Relaxed structures from a DFT study of Te on Ge's site at the coherent twin boundary on (111) in Ge (Fd-3m)

They can include metastable forms and reference structures, such as a clean host or a free molecule. Learned potentials proposed many of the starting structures, and made any amorphous part.

A guest at one site (Ge239Te), relaxed in r2SCAN:
240
Lattice="12.042 -6.9525 0 0 13.9049 0 0 0 32.7976" pbc="T T T"
Ge 1.018 4.048 2.038
Ge 4.042 -0.154 2.403
Ge 8.063 -0.018 2.437
Ge 6.167 3.529 2.404
Ge 10.023 3.509 2.438
Ge 12.039 6.936 2.442
Ge 4.027 6.965 2.442
Ge 8.028 6.973 2.441
Ge 1.989 10.421 2.441
Ge 5.988 10.42 2.439
Ge 10.005 -3.512 2.462
Ge 0.017 6.996 2.463
Te 3.864 2.403 3.209
Ge 12.007 -4.681 3.295
Ge 6.076 -1.183 3.279
Ge 10.071 -1.178 3.252
Ge 8.076 2.285 3.28
Ge 12.008 2.359 3.264
Ge 2.032 5.848 3.295
Ge 6.033 5.822 3.272
Ge 10.023 5.807 3.263
Ge 3.996 9.275 3.263
Ge 7.976 9.278 3.265
Ge 1.991 12.724 3.273
Ge 12.033 -4.643 5.736
Ge 6.029 -1.182 5.731
Ge 10.037 -1.161 5.709
Ge 8.052 2.32 5.732
Ge 2.008 5.804 5.736
Ge 6.035 5.794 5.728
Ge 10.041 5.797 5.719
Ge 0.002 9.28 5.718
Ge 4.013 9.261 5.719
Ge 8.02 9.261 5.719
Ge 2.013 12.733 5.728
Ge 4.043 2.3 5.882
Ge 8.043 -2.329 6.548
Ge 10.053 1.152 6.549
Ge 0.001 4.634 6.545
Ge 1.987 1.139 6.565
Ge 6.076 1.127 6.567
Ge 8.041 4.638 6.551
Ge 4.021 4.663 6.565
Ge 2.006 8.119 6.557
Ge 6.021 8.112 6.554
Ge 10.028 8.108 6.557
Ge -0.001 11.588 6.553
Ge 4.018 11.575 6.551
Ge 4.017 -2.32 9.029
Ge 8.033 -2.32 9.025
Ge 2.007 1.156 9.041
Ge 6.03 1.154 9.044
Ge 10.039 1.157 9.026
Ge 0.001 4.635 9.022
Ge 4.017 4.637 9.041
Ge 8.031 4.634 9.029
Ge 2.004 8.121 9.03
Ge 6.017 8.11 9.03
Ge 10.025 8.109 9.03
Ge -0.001 11.592 9.03
Ge 12.034 -4.635 9.847
Ge 10.037 -1.161 9.848
Ge 2.003 5.799 9.846
Ge 6.025 -1.167 9.852
Ge 4.016 2.315 9.852
Ge 8.036 2.318 9.853
Ge 12.039 2.321 9.852
Ge 6.026 5.794 9.853
Ge 10.035 5.794 9.854
Ge 4.012 9.269 9.854
Ge 8.022 9.27 9.852
Ge 2.008 12.741 9.853
Ge 8.027 -4.634 12.304
Ge 2.009 -1.16 12.305
Ge 6.023 -1.161 12.305
Ge 10.037 -1.159 12.301
Ge 0 2.317 12.3
Ge 4.017 2.316 12.306
Ge 8.032 2.318 12.305
Ge 2.008 5.795 12.3
Ge 6.023 5.794 12.305
Ge 10.036 5.793 12.305
Ge 0 9.272 12.304
Ge 4.015 9.271 12.306
Ge 6.021 -3.478 13.123
Ge 10.035 -3.477 13.118
Ge 0.001 0 13.118
Ge 4.016 -0.002 13.12
Ge 8.03 -0.001 13.118
Ge 2.007 3.476 13.116
Ge 6.023 3.476 13.12
Ge 10.036 3.477 13.123
Ge 0 6.953 13.118
Ge 4.014 6.952 13.118
Ge 8.029 6.953 13.12
Ge 2.007 10.427 13.12
Ge 6.022 -3.476 15.577
Ge 10.036 -3.476 15.573
Ge 0.001 0 15.574
Ge 4.015 0 15.574
Ge 8.029 0 15.574
Ge 2.008 3.476 15.572
Ge 6.022 3.476 15.575
Ge 10.036 3.476 15.577
Ge 0.001 6.952 15.573
Ge 4.015 6.952 15.574
Ge 8.029 6.953 15.574
Ge 2.007 10.428 15.575
Ge 10.035 -5.794 16.391
Ge 4.013 -2.318 16.39
Ge 8.029 -2.318 16.391
Ge 2.007 1.159 16.39
Ge 6.022 1.158 16.39
Ge 10.035 1.158 16.391
Ge 0 4.635 16.389
Ge 4.014 4.634 16.39
Ge 8.028 4.635 16.39
Ge 2.007 8.11 16.391
Ge 6.021 8.11 16.391
Ge 0 11.588 16.391
Ge 10.036 -5.793 18.846
Ge 4.014 -2.318 18.844
Ge 8.029 -2.317 18.845
Ge 2.008 1.159 18.845
Ge 6.021 1.159 18.846
Ge 10.035 1.158 18.845
Ge 0 4.635 18.845
Ge 4.014 4.635 18.845
Ge 8.028 4.636 18.844
Ge 2.007 8.111 18.846
Ge 6.021 8.111 18.845
Ge 0.001 11.588 18.845
Ge 8.027 -4.635 19.66
Ge 2.007 -1.159 19.661
Ge 6.019 -1.16 19.659
Ge 10.035 -1.159 19.662
Ge 0 2.317 19.661
Ge 4.014 2.317 19.661
Ge 8.028 2.319 19.659
Ge 2.007 5.793 19.661
Ge 6.021 5.793 19.661
Ge 10.035 5.793 19.66
Ge -0.001 9.27 19.66
Ge 4.014 9.27 19.66
Ge 8.029 -4.634 22.112
Ge 2.009 -1.16 22.113
Ge 6.019 -1.159 22.11
Ge 10.035 -1.158 22.114
Ge 0.001 2.317 22.114
Ge 4.015 2.318 22.114
Ge 8.028 2.321 22.11
Ge 2.008 5.794 22.114
Ge 6.023 5.794 22.113
Ge 10.036 5.793 22.111
Ge 0 9.27 22.112
Ge 4.016 9.271 22.111
Ge 6.021 -3.476 22.934
Ge 10.035 -3.477 22.933
Ge 4.014 0 22.934
Ge 8.023 0.003 22.924
Ge 2.007 3.476 22.935
Ge 6.021 3.476 22.934
Ge 10.035 3.476 22.934
Ge 0 6.953 22.933
Ge 4.016 6.954 22.93
Ge 8.03 6.953 22.931
Ge 2.007 10.426 22.931
Ge 0 13.902 22.93
Ge 6.021 -3.476 25.412
Ge 10.034 -3.476 25.409
Ge 4.013 0 25.411
Ge 8.018 0.006 25.396
Ge 2.006 3.476 25.412
Ge 6.02 3.477 25.411
Ge 10.034 3.476 25.412
Ge -0.001 6.953 25.409
Ge 4.017 6.954 25.404
Ge 8.031 6.955 25.407
Ge 2.006 10.425 25.407
Ge 0 13.901 25.404
Ge 8.029 -4.634 26.232
Ge 6.021 -1.157 26.231
Ge 10.023 -1.151 26.21
Ge 0 2.312 26.226
Ge 4.015 2.318 26.232
Ge 8.027 2.318 26.231
Ge 2.012 5.797 26.226
Ge 6.026 5.798 26.223
Ge 10.036 5.794 26.23
Ge 0 9.27 26.232
Ge 4.015 9.27 26.23
Ge 2.007 12.741 26.224
Ge 8.029 -4.633 28.687
Ge 12.038 -4.629 28.675
Ge 6.019 -1.161 28.686
Ge 10.016 -1.149 28.652
Ge 4.012 2.319 28.688
Ge 8.028 2.319 28.686
Ge 1.999 5.794 28.675
Ge 6.02 5.801 28.675
Ge 10.035 5.797 28.685
Ge -0.001 9.268 28.687
Ge 4.012 9.267 28.685
Ge 2 12.743 28.675
Ge 10.038 -5.791 29.503
Ge 8.029 -2.315 29.502
Ge 12.014 -2.301 29.455
Ge 2.003 1.153 29.49
Ge 6.021 1.159 29.499
Ge 10.034 1.157 29.502
Ge 4.017 4.643 29.489
Ge 8.026 4.64 29.495
Ge 12.04 4.633 29.503
Ge 2.007 8.108 29.504
Ge 6.022 8.114 29.503
Ge 4.009 11.587 29.495
Ge 2.009 1.146 31.944
Ge 0.012 4.628 31.903
Ge 4.027 4.64 31.944
Ge 10.036 -5.783 31.963
Ge 8.044 -2.331 31.963
Ge 6.04 1.148 31.959
Ge 10.054 1.151 31.962
Ge 8.045 4.642 31.955
Ge 1.998 8.106 31.963
Ge 6.02 8.108 31.962
Ge 0.003 11.589 31.962
Ge 4.017 11.569 31.955
Ge 4.021 -0.01 32.746
Ge 2.029 3.465 32.714
Ge 6.034 3.476 32.746
Ge 6.028 -3.479 32.778
Ge 10.06 -3.47 32.794
Ge 0 0 32.779
Ge 8.046 -0.01 32.776
Ge 10.041 3.472 32.778
Ge 0.007 6.929 32.794
Ge 4.014 6.953 32.779
Ge 8.031 6.957 32.781
Ge 2.006 10.425 32.781

A guest at one site (Ge239Te), relaxed in r2SCAN:
240
Lattice="12.042 -6.9525 0 0 13.9049 0 0 0 32.7976" pbc="T T T"
Ge 4.016 -0.275 2.339
Ge 1.77 3.615 2.339
Ge 6.266 3.618 2.334
Ge 10.018 -3.468 2.436
Ge 8.038 -0.005 2.432
Ge 12.025 0.018 2.433
Ge 10.057 3.483 2.435
Ge 12.033 6.947 2.43
Ge 4.015 6.963 2.432
Ge 8.045 6.968 2.435
Ge 2.005 10.41 2.436
Ge 6.028 10.405 2.433
Ge 11.988 -4.65 3.275
Ge 8.028 -4.635 3.267
Ge 6.062 -1.203 3.276
Ge 10.043 -1.16 3.266
Te 4.019 2.32 3.252
Ge 8.085 2.303 3.276
Ge 10.029 5.79 3.267
Ge 1.989 5.851 3.276
Ge 6.037 5.85 3.276
Ge 0 9.27 3.267
Ge 4.017 9.278 3.266
Ge 1.967 12.707 3.275
Ge 12.032 -4.627 5.733
Ge 6.011 -1.174 5.734
Ge 10.028 -1.155 5.723
Ge 8.032 2.326 5.734
Ge 12.039 2.316 5.724
Ge 1.989 5.793 5.734
Ge 6.03 5.793 5.734
Ge 10.037 5.795 5.725
Ge 4.014 9.262 5.723
Ge 8.026 9.268 5.724
Ge 2.009 12.734 5.733
Ge 4.013 2.317 5.983
Ge 8.028 -2.321 6.552
Ge 12.029 -2.315 6.562
Ge 1.965 1.134 6.592
Ge 6.06 1.131 6.592
Ge 10.036 1.159 6.555
Ge 8.034 4.639 6.562
Ge 12.038 4.631 6.554
Ge 4.01 4.682 6.592
Ge 2.004 8.113 6.552
Ge 6.022 8.112 6.555
Ge 10.03 8.11 6.554
Ge 4.01 11.574 6.562
Ge 10.037 -5.791 9.03
Ge 4.016 -2.317 9.042
Ge 8.031 -2.317 9.029
Ge 10.04 1.162 9.033
Ge 0.002 4.636 9.042
Ge 8.03 4.636 9.041
Ge 2.009 8.113 9.029
Ge 6.026 8.114 9.033
Ge 0.003 11.588 9.03
Ge 1.995 1.152 9.06
Ge 6.041 1.151 9.061
Ge 4.018 4.656 9.061
Ge 8.031 -4.633 9.85
Ge 4.017 2.319 9.844
Ge 10.038 5.796 9.85
Ge 0.003 9.272 9.85
Ge 12.035 -4.63 9.865
Ge 6.025 -1.168 9.864
Ge 10.035 -1.156 9.851
Ge 8.041 2.322 9.867
Ge 2.001 5.802 9.864
Ge 6.032 5.803 9.867
Ge 4.016 9.269 9.851
Ge 2.008 12.737 9.865
Ge 8.03 -4.634 12.303
Ge 12.04 -4.632 12.314
Ge 6.021 -1.163 12.313
Ge 10.035 -1.158 12.305
Ge 4.016 2.318 12.302
Ge 8.033 2.321 12.315
Ge 2.003 5.795 12.313
Ge 6.026 5.796 12.315
Ge 10.037 5.795 12.303
Ge 0.001 9.271 12.303
Ge 4.015 9.269 12.305
Ge 2.009 12.742 12.314
Ge 10.032 -3.475 13.124
Ge 0 0 13.121
Ge 4.014 0.001 13.121
Ge 8.028 0 13.122
Ge 12.039 0.003 13.123
Ge 2.008 3.476 13.121
Ge 6.021 3.476 13.122
Ge 10.039 3.478 13.124
Ge 4.014 6.952 13.122
Ge 8.032 6.955 13.124
Ge 2.007 10.425 13.124
Ge 6.022 10.424 13.123
Ge 10.032 -3.476 15.578
Ge -0.001 -0.001 15.576
Ge 4.014 0 15.575
Ge 8.027 -0.001 15.577
Ge 12.039 0.001 15.576
Ge 2.007 3.476 15.575
Ge 6.02 3.475 15.576
Ge 10.037 3.477 15.577
Ge 4.013 6.952 15.577
Ge 8.03 6.954 15.577
Ge 2.006 10.426 15.578
Ge 6.021 10.426 15.576
Ge 10.035 -5.794 16.393
Ge 8.025 -2.318 16.393
Ge 12.04 -2.318 16.388
Ge 2.006 1.158 16.39
Ge 6.019 1.158 16.391
Ge 10.033 1.159 16.392
Ge 4.012 4.634 16.391
Ge 8.027 4.635 16.388
Ge 2.005 8.109 16.393
Ge 6.02 8.109 16.392
Ge 0 11.587 16.393
Ge 4.013 11.586 16.388
Ge 8.024 -2.319 18.847
Ge 12.039 -2.319 18.842
Ge 2.005 1.157 18.845
Ge 6.018 1.157 18.846
Ge 10.032 1.157 18.846
Ge 4.011 4.633 18.846
Ge 8.026 4.634 18.842
Ge 12.04 4.634 18.847
Ge 2.004 8.109 18.847
Ge 6.018 8.109 18.846
Ge 10.033 8.11 18.847
Ge 4.011 11.585 18.842
Ge 12.039 -4.635 19.658
Ge 6.015 -1.161 19.659
Ge 10.031 -1.161 19.658
Ge 4.01 2.315 19.66
Ge 8.024 2.317 19.658
Ge 12.038 2.315 19.66
Ge 2.002 5.79 19.659
Ge 6.018 5.79 19.658
Ge 10.031 5.791 19.66
Ge 4.01 9.268 19.658
Ge 8.024 9.268 19.66
Ge 2.005 12.744 19.658
Ge 12.039 -4.636 22.108
Ge 6.015 -1.162 22.109
Ge 10.031 -1.161 22.109
Ge 4.01 2.315 22.112
Ge 8.024 2.317 22.108
Ge 12.039 2.315 22.111
Ge 2.002 5.79 22.109
Ge 6.019 5.79 22.108
Ge 10.031 5.791 22.11
Ge 4.01 9.268 22.109
Ge 8.024 9.268 22.111
Ge 2.005 12.744 22.108
Ge 10.031 -3.479 22.928
Ge 4.009 -0.003 22.931
Ge 8.022 -0.002 22.92
Ge 12.037 -0.003 22.929
Ge 2.002 3.473 22.931
Ge 6.017 3.474 22.93
Ge 10.03 3.472 22.929
Ge 4.01 6.948 22.92
Ge 8.023 6.95 22.929
Ge 12.039 6.951 22.921
Ge 2.002 10.427 22.928
Ge 6.016 10.426 22.929
Ge 10.033 -3.478 25.403
Ge 0.001 0.001 25.393
Ge 4.012 -0.002 25.406
Ge 8.023 0.001 25.393
Ge 12.039 -0.001 25.403
Ge 2.004 3.475 25.406
Ge 6.019 3.475 25.405
Ge 10.033 3.475 25.404
Ge 4.013 6.947 25.393
Ge 8.026 6.952 25.404
Ge 2.005 10.428 25.403
Ge 6.019 10.427 25.403
Ge 12.04 -4.638 26.221
Ge 6.021 -1.16 26.22
Ge 10.027 -1.157 26.213
Ge 4.012 2.316 26.224
Ge 8.026 2.315 26.221
Ge 12.041 2.316 26.223
Ge 2.006 5.794 26.22
Ge 6.018 5.793 26.221
Ge 10.039 5.796 26.213
Ge 4.012 9.262 26.213
Ge 8.026 9.269 26.223
Ge 2.004 12.746 26.221
Ge 12.035 -4.637 28.673
Ge 6.019 -1.164 28.671
Ge 10.022 -1.156 28.662
Ge 4.011 2.316 28.68
Ge 8.027 2.316 28.672
Ge 12.039 2.315 28.676
Ge 2.002 5.794 28.671
Ge 6.019 5.794 28.672
Ge 10.04 5.797 28.662
Ge 4.01 9.257 28.662
Ge 8.024 9.268 28.676
Ge 2.002 12.741 28.673
Ge 8.026 -2.319 29.493
Ge 12.028 -2.313 29.469
Ge 2.002 1.156 29.49
Ge 6.02 1.155 29.488
Ge 10.032 1.156 29.492
Ge 4.011 4.636 29.488
Ge 8.036 4.64 29.471
Ge 12.038 4.633 29.493
Ge 2.005 8.11 29.493
Ge 6.017 8.109 29.492
Ge 10.032 8.109 29.493
Ge 4.011 11.573 29.469
Ge 12.019 -2.307 31.924
Ge 6.031 1.148 31.949
Ge 4.009 4.649 31.949
Ge 8.044 4.644 31.926
Ge 4.012 11.562 31.924
Ge 8.026 -2.324 31.952
Ge 1.988 1.148 31.951
Ge 10.035 1.158 31.951
Ge 12.038 4.628 31.952
Ge 2 8.113 31.952
Ge 6.021 8.111 31.951
Ge 10.027 8.111 31.952
Ge 4.01 -0.024 32.717
Ge 1.984 3.485 32.717
Ge 6.035 3.484 32.714
Ge 10.035 -3.478 32.776
Ge 8.035 -0.008 32.773
Ge 12.039 -0.002 32.775
Ge 10.03 3.473 32.776
Ge 8.023 6.95 32.776
Ge 12.027 6.943 32.773
Ge 4.01 6.963 32.773
Ge 2.005 10.429 32.776
Ge 6.018 10.427 32.775

A guest at one site (Ge239Te), relaxed in r2SCAN:
240
Lattice="12.042 -6.9525 0 0 13.9049 0 0 0 32.7976" pbc="T T T"
Ge 0.001 0.001 0.213
Ge 6.025 -3.477 2.424
Ge 9.981 -3.43 2.384
Ge 4.082 0.024 2.384
Ge 8.029 0.001 2.431
Ge 10.022 3.407 2.384
Ge 2.062 3.523 2.384
Ge 6.017 3.474 2.423
Ge 0.001 6.957 2.424
Ge 4.016 6.953 2.431
Ge 7.961 6.976 2.384
Ge 2.02 10.359 2.384
Ge 8.024 -4.632 3.268
Ge 2.278 -1.314 3.34
Ge 6.043 -1.168 3.26
Ge 10.035 -1.135 3.26
Ge 4.018 2.32 3.269
Ge 8.009 2.305 3.261
Ge 0.001 2.63 3.34
Ge 9.767 5.639 3.339
Ge 2.01 5.818 3.26
Ge 6.001 5.783 3.261
Ge 0 9.265 3.268
Ge 4.035 9.258 3.26
Te 0.001 0.001 3.356
Ge 8.024 -4.633 5.724
Ge 6.028 -1.166 5.72
Ge 10.037 -1.15 5.72
Ge 4.017 2.319 5.725
Ge 8.018 2.315 5.721
Ge 2.005 5.804 5.721
Ge 6.014 5.786 5.721
Ge -0.001 9.265 5.724
Ge 4.023 9.267 5.72
Ge 2.07 -1.196 5.788
Ge -0.001 2.391 5.788
Ge 9.973 5.758 5.787
Ge 10.033 -5.791 6.532
Ge 8.038 -2.312 6.542
Ge 6.021 1.149 6.542
Ge 2.01 1.16 6.533
Ge 10.027 1.164 6.542
Ge 4.006 4.64 6.542
Ge 2.016 8.117 6.542
Ge 6.022 8.101 6.542
Ge 0.001 11.584 6.532
Ge 4.065 -2.346 6.603
Ge 7.979 4.607 6.603
Ge 0.001 4.694 6.603
Ge 10.034 -5.793 9.015
Ge 8.033 -2.317 9.023
Ge 2.009 1.16 9.016
Ge 6.02 1.156 9.023
Ge 10.033 1.162 9.023
Ge 4.011 4.636 9.023
Ge 2.01 8.115 9.023
Ge 6.023 8.108 9.023
Ge 0.001 11.586 9.015
Ge 4.037 -2.33 9.064
Ge 8.007 4.623 9.064
Ge 0.001 4.661 9.064
Ge 8.028 -4.636 9.842
Ge 2.011 -1.162 9.838
Ge 0 2.322 9.838
Ge 4.013 2.317 9.842
Ge 10.031 5.791 9.838
Ge 0 9.271 9.842
Ge 6.033 -1.156 9.861
Ge 10.026 -1.149 9.861
Ge 8.024 2.305 9.861
Ge 2.015 5.803 9.861
Ge 6.008 5.796 9.861
Ge 4.018 9.257 9.861
Ge 8.029 -4.634 12.297
Ge 2.008 -1.158 12.294
Ge 6.028 -1.156 12.311
Ge 10.031 -1.154 12.311
Ge 0.001 2.318 12.294
Ge 4.015 2.318 12.297
Ge 8.028 2.312 12.311
Ge 2.013 5.798 12.311
Ge 6.016 5.797 12.311
Ge 10.036 5.795 12.294
Ge 0.001 9.27 12.297
Ge 4.016 9.264 12.311
Ge 6.022 -3.477 13.117
Ge 10.036 -3.477 13.113
Ge 0 0 13.112
Ge 4.014 0 13.113
Ge 8.028 0 13.135
Ge 2.007 3.476 13.113
Ge 6.02 3.476 13.117
Ge 10.035 3.477 13.113
Ge 0 6.954 13.117
Ge 4.014 6.953 13.135
Ge 8.029 6.952 13.113
Ge 2.007 10.429 13.113
Ge 6.022 -3.476 15.572
Ge 10.036 -3.477 15.57
Ge 0.001 0 15.568
Ge 4.014 0.001 15.569
Ge 8.029 0 15.585
Ge 2.007 3.476 15.57
Ge 6.021 3.476 15.572
Ge 10.036 3.477 15.57
Ge 0.001 6.954 15.572
Ge 4.015 6.953 15.585
Ge 8.03 6.953 15.57
Ge 2.007 10.43 15.57
Ge 10.036 -5.794 16.387
Ge 4.014 -2.317 16.386
Ge 8.029 -2.32 16.39
Ge 2.006 1.158 16.387
Ge 6.019 1.159 16.39
Ge 10.037 1.16 16.39
Ge 0 4.635 16.386
Ge 4.013 4.633 16.39
Ge 8.028 4.635 16.386
Ge 2.005 8.113 16.39
Ge 6.023 8.112 16.39
Ge 0 11.588 16.387
Ge 10.036 -5.794 18.842
Ge 4.014 -2.317 18.842
Ge 8.029 -2.319 18.844
Ge 2.007 1.159 18.842
Ge 6.02 1.16 18.844
Ge 10.037 1.16 18.844
Ge 0 4.635 18.842
Ge 4.014 4.633 18.844
Ge 8.029 4.635 18.842
Ge 2.006 8.112 18.844
Ge 6.023 8.112 18.844
Ge 0 11.588 18.842
Ge 8.029 -4.636 19.66
Ge 2.006 -1.159 19.658
Ge 6.021 -1.159 19.656
Ge 10.034 -1.159 19.656
Ge 0 2.317 19.658
Ge 4.013 2.317 19.66
Ge 8.028 2.317 19.656
Ge 2.007 5.793 19.656
Ge 6.021 5.794 19.656
Ge 10.035 5.794 19.658
Ge 0 9.271 19.66
Ge 4.014 9.27 19.656
Ge 8.029 -4.635 22.112
Ge 2.008 -1.158 22.111
Ge 6.022 -1.157 22.108
Ge 10.035 -1.159 22.108
Ge 0.001 2.318 22.111
Ge 4.015 2.318 22.112
Ge 8.03 2.318 22.108
Ge 2.009 5.794 22.108
Ge 6.022 5.795 22.108
Ge 10.036 5.795 22.111
Ge 0.001 9.27 22.112
Ge 4.014 9.27 22.108
Ge 6.019 -3.475 22.925
Ge 10.035 -3.476 22.93
Ge 0 0 22.933
Ge 4.014 0 22.93
Ge 8.028 0 22.929
Ge 2.007 3.477 22.93
Ge 6.023 3.478 22.925
Ge 10.035 3.476 22.93
Ge 0 6.95 22.925
Ge 4.014 6.953 22.929
Ge 8.028 6.952 22.93
Ge 2.007 10.429 22.93
Ge 6.017 -3.474 25.4
Ge 10.035 -3.478 25.405
Ge 0 0 25.41
Ge 4.013 0.002 25.406
Ge 8.028 0 25.406
Ge 2.008 3.474 25.406
Ge 6.025 3.479 25.4
Ge 10.037 3.477 25.406
Ge 0 6.948 25.4
Ge 4.014 6.953 25.406
Ge 8.03 6.954 25.406
Ge 2.005 10.429 25.405
Ge 8.023 -4.631 26.22
Ge 2.009 -1.159 26.229
Ge 6.02 -1.157 26.223
Ge 10.036 -1.16 26.223
Ge 0.001 2.319 26.229
Ge 4.021 2.322 26.22
Ge 8.031 2.319 26.223
Ge 2.008 5.792 26.223
Ge 6.024 5.795 26.223
Ge 10.035 5.794 26.229
Ge 0.001 9.264 26.22
Ge 4.013 9.272 26.223
Ge 8.027 -4.635 28.67
Ge 2 -1.155 28.682
Ge 6.018 -1.157 28.677
Ge 10.035 -1.162 28.676
Ge 0 2.31 28.682
Ge 4.014 2.318 28.67
Ge 8.031 2.319 28.677
Ge 2.007 5.79 28.677
Ge 6.024 5.795 28.677
Ge 10.041 5.797 28.682
Ge 0 9.269 28.67
Ge 4.011 9.272 28.676
Ge 10.028 -5.789 29.499
Ge 4.011 -2.315 29.493
Ge 8.024 -2.317 29.487
Ge 2.015 1.163 29.499
Ge 6.024 1.163 29.487
Ge 10.038 1.155 29.487
Ge 0.001 4.631 29.493
Ge 4.019 4.635 29.487
Ge 8.033 4.638 29.493
Ge 2.005 8.108 29.487
Ge 6.019 8.116 29.487
Ge 0 11.58 29.499
Ge 8.028 -2.318 31.944
Ge 1.937 1.118 31.95
Ge 6.021 1.159 31.944
Ge 10.035 1.159 31.944
Ge 4.014 4.635 31.944
Ge 2.007 8.112 31.944
Ge 6.021 8.111 31.944
Ge 10.105 -5.834 31.95
Ge 4.014 -2.317 31.952
Ge 0 4.635 31.952
Ge 8.028 4.635 31.953
Ge 0 11.669 31.95
Ge 10.032 -3.5 32.727
Ge 3.996 0.016 32.726
Ge 2.012 3.453 32.726
Ge 10.059 3.485 32.727
Ge 8.048 6.968 32.727
Ge 1.985 10.438 32.727
Ge 6.023 -3.477 32.762
Ge 8.029 0 32.767
Ge 6.02 3.476 32.762
Ge 0.001 6.955 32.762
Ge 4.015 6.953 32.767
